Relaxed structures: Pnna BiNbO4(010) on P63/mmc MoSe2(0001)

2 cells of BiNbO4(010) on 6 of MoSe2(0001), with [100] along [1-100]; the film is strained by +0.9% and −0.3% in the plane and +0.2% along its normal. The learned potential PET-MAD placed the film on the substrate, for up to three pairs of terminations. DFT then relaxed up to 6 Å on each side of the interface, with the rest of the substrate held and the rest of the film rigid, and the same atoms of each slab alone.

The interface (16 Bi, 24 Mo, 16 Nb, 64 O and 48 Se atoms), relaxed in r2SCAN+rVV10:
168
Lattice="0 5.733 0 -9.9299 0 0 0 0 61.44" pbc="T T F"
Se -8.27 0.955 6.574
Se -4.96 0.955 6.574
Se -1.65 0.955 6.574
Se -9.925 3.822 6.574
Se -6.615 3.822 6.574
Se -3.305 3.822 6.574
Mo -9.927 1.91 8.229
Mo -6.617 1.91 8.229
Mo -3.307 1.91 8.229
Mo -8.272 4.777 8.229
Mo -4.962 4.777 8.229
Mo -1.652 4.777 8.229
Se -8.273 0.954 9.878
Se -4.963 0.954 9.878
Se -1.653 0.954 9.878
Se -9.928 3.821 9.878
Se -6.617 3.821 9.878
Se -3.308 3.821 9.878
Se -6.62 1.911 13.163
Se -3.31 1.911 13.163
Se 0 1.911 13.163
Se -8.275 4.777 13.163
Se -4.965 4.777 13.163
Se -1.655 4.777 13.163
Mo -8.275 0.956 14.822
Mo -4.965 0.956 14.822
Mo -1.655 0.956 14.822
Mo -6.62 3.822 14.822
Mo -3.31 3.822 14.822
Mo 0 3.822 14.822
Se -6.62 1.911 16.481
Se -3.31 1.911 16.481
Se 0 1.911 16.481
Se -8.275 4.777 16.481
Se -4.965 4.777 16.481
Se -1.655 4.777 16.481
Se -8.275 0.956 19.726
Se -4.965 0.956 19.726
Se -1.655 0.956 19.726
Se -6.62 3.822 19.726
Se -3.31 3.822 19.726
Se 0 3.822 19.726
Mo -6.62 1.911 21.385
Mo -3.31 1.911 21.385
Mo 0 1.911 21.385
Mo -8.275 4.777 21.385
Mo -4.965 4.777 21.385
Mo -1.655 4.777 21.385
Se -8.275 0.956 23.044
Se -4.965 0.956 23.044
Se -1.655 0.956 23.044
Se -6.62 3.822 23.044
Se -3.31 3.822 23.044
Se 0 3.822 23.044
Se -6.621 1.934 26.289
Se -3.304 1.929 26.293
Se -0.004 1.927 26.295
Se -8.281 4.801 26.283
Se -4.96 4.801 26.28
Se -1.653 4.797 26.296
Mo -8.279 0.97 27.946
Mo -4.96 0.972 27.942
Mo -9.925 3.838 27.948
Mo -3.315 3.841 27.945
Mo -6.619 3.86 27.934
Mo -1.655 0.974 27.957
Se -9.923 1.929 29.614
Se -3.318 1.935 29.607
Se -6.617 1.953 29.57
Se -8.273 4.795 29.608
Se -4.967 4.799 29.607
Se -1.654 4.779 29.598
Bi -6.579 0.729 32.732
Bi -1.59 0.789 32.71
O -5.743 2.692 33.135
O -0.745 2.723 33.15
O -9.643 0.074 33.236
O -4.676 0.067 33.231
O -7.296 4.749 34.24
O -2.321 4.771 34.218
O -7.611 1.616 34.409
O -2.647 1.635 34.389
Nb -6.301 3.272 34.839
Nb -1.346 3.293 34.842
Nb -8.945 0.302 35.022
Nb -3.966 0.298 35.008
O -5.176 1.531 35.617
O -0.221 1.539 35.622
O -9.822 4.317 35.577
O -4.843 4.308 35.555
O -7.122 2.964 36.666
O -2.164 2.964 36.664
O -8.008 0.075 36.778
O -3.033 0.07 36.768
Bi -6.444 1.033 37.875
Bi -1.479 1.033 37.875
Bi -8.639 3.896 37.88
Bi -3.674 3.896 37.88
O -7.952 2.002 39.037
O -2.987 2.002 39.037
O -7.133 4.872 39.04
O -2.168 4.872 39.04
O -5.088 0.428 40.14
O -0.124 0.428 40.14
O -5.03 3.295 40.134
O -0.065 3.295 40.134
Nb -8.781 1.608 40.803
Nb -3.817 1.608 40.803
Nb -6.299 4.476 40.801
Nb -1.334 4.476 40.801
O -7.537 0.408 41.475
O -2.572 0.408 41.475
O -7.548 3.276 41.465
O -2.584 3.276 41.465
O -9.607 2.013 42.566
O -4.642 2.013 42.566
O -5.479 4.874 42.569
O -0.514 4.874 42.569
Bi -6.157 1.042 43.726
Bi -1.192 1.042 43.726
Bi -8.926 3.907 43.724
Bi -3.961 3.907 43.724
O -9.611 0.067 44.885
O -4.646 0.067 44.885
O -5.474 2.939 44.885
O -0.509 2.939 44.885
O -7.52 1.649 45.982
O -2.555 1.649 45.982
O -7.566 4.519 45.988
O -2.601 4.519 45.988
Nb -6.301 3.332 46.649
Nb -1.336 3.332 46.649
Nb -8.783 0.465 46.651
Nb -3.818 0.465 46.651
O -5.073 1.661 47.311
O -0.108 1.661 47.311
O -5.049 4.525 47.319
O -0.084 4.525 47.319
O -7.964 0.068 48.418
O -2.999 0.068 48.418
O -7.123 2.927 48.416
O -2.159 2.927 48.416
Bi -6.444 1.033 49.57
Bi -1.479 1.033 49.57
Bi -8.639 3.896 49.575
Bi -3.674 3.896 49.575
O -7.091 4.854 50.675
O -2.126 4.854 50.675
O -7.94 1.991 50.775
O -2.975 1.991 50.775
O -5.094 0.388 51.788
O -0.129 0.388 51.788
O -5.089 3.203 51.791
O -0.124 3.203 51.791
Nb -6.163 4.542 52.433
Nb -1.198 4.542 52.433
Nb -8.762 1.548 52.555
Nb -3.797 1.548 52.555
O -7.565 0.307 53.124
O -2.6 0.307 53.124
O -7.607 3.365 53.089
O -2.642 3.365 53.089
O -5.347 4.743 54.171
O -0.382 4.743 54.171
O -9.416 2.024 54.312
O -4.451 2.024 54.312
Bi -8.61 3.851 54.872
Bi -3.645 3.851 54.872

The strained slab of Pnna BiNbO4(010) alone (16 Bi, 16 Nb and 64 O atoms), relaxed in r2SCAN+rVV10:
96
Lattice="0 5.733 0 -9.9299 0 0 0 0 35.84" pbc="T T F"
Bi -6.565 0.816 6.91
Bi -1.6 0.816 6.91
O -5.713 2.745 7.36
O -0.748 2.745 7.36
O -9.672 0.107 7.46
O -4.707 0.107 7.46
O -7.318 4.781 8.411
O -2.353 4.781 8.411
O -7.588 1.639 8.593
O -2.623 1.639 8.593
Nb -6.315 3.329 9.046
Nb -1.35 3.329 9.046
Nb -8.941 0.341 9.229
Nb -3.976 0.341 9.229
O -5.138 1.609 9.842
O -0.173 1.609 9.842
O -9.858 4.384 9.797
O -4.893 4.384 9.797
O -7.139 2.966 10.856
O -2.174 2.966 10.856
O -7.993 0.071 10.971
O -3.028 0.071 10.971
Bi -6.445 1.029 12.075
Bi -1.48 1.029 12.075
Bi -8.64 3.893 12.08
Bi -3.675 3.893 12.08
O -7.953 1.999 13.237
O -2.988 1.999 13.237
O -7.133 4.869 13.24
O -2.168 4.869 13.24
O -5.089 0.425 14.34
O -0.124 0.425 14.34
O -5.031 3.292 14.334
O -0.066 3.292 14.334
Nb -8.782 1.604 15.003
Nb -3.817 1.604 15.003
Nb -6.299 4.472 15.001
Nb -1.334 4.472 15.001
O -7.538 0.405 15.675
O -2.573 0.405 15.675
O -7.549 3.272 15.665
O -2.584 3.272 15.665
O -9.608 2.009 16.766
O -4.643 2.009 16.766
O -5.479 4.871 16.77
O -0.514 4.871 16.77
Bi -6.157 1.038 17.926
Bi -1.192 1.038 17.926
Bi -8.927 3.903 17.924
Bi -3.962 3.903 17.924
O -9.612 0.063 19.085
O -4.647 0.063 19.085
O -5.474 2.936 19.085
O -0.509 2.936 19.085
O -7.52 1.646 20.182
O -2.555 1.646 20.182
O -7.567 4.515 20.188
O -2.602 4.515 20.188
Nb -6.301 3.328 20.849
Nb -1.337 3.328 20.849
Nb -8.784 0.461 20.85
Nb -3.819 0.461 20.85
O -5.073 1.657 21.511
O -0.108 1.657 21.511
O -5.049 4.522 21.519
O -0.084 4.522 21.519
O -7.964 0.064 22.618
O -2.999 0.064 22.618
O -7.124 2.924 22.616
O -2.159 2.924 22.616
Bi -6.445 1.029 23.77
Bi -1.48 1.029 23.77
Bi -8.64 3.893 23.776
Bi -3.675 3.893 23.776
O -7.092 4.85 24.875
O -2.127 4.85 24.875
O -7.941 1.988 24.975
O -2.976 1.988 24.975
O -5.095 0.385 25.988
O -0.13 0.385 25.988
O -5.09 3.199 25.991
O -0.125 3.199 25.991
Nb -6.163 4.538 26.633
Nb -1.198 4.538 26.633
Nb -8.762 1.544 26.755
Nb -3.797 1.544 26.755
O -7.566 0.303 27.324
O -2.601 0.303 27.324
O -7.607 3.362 27.289
O -2.643 3.362 27.289
O -5.347 4.739 28.371
O -0.382 4.739 28.371
O -9.416 2.021 28.512
O -4.451 2.021 28.512
Bi -8.61 3.848 29.072
Bi -3.645 3.848 29.072
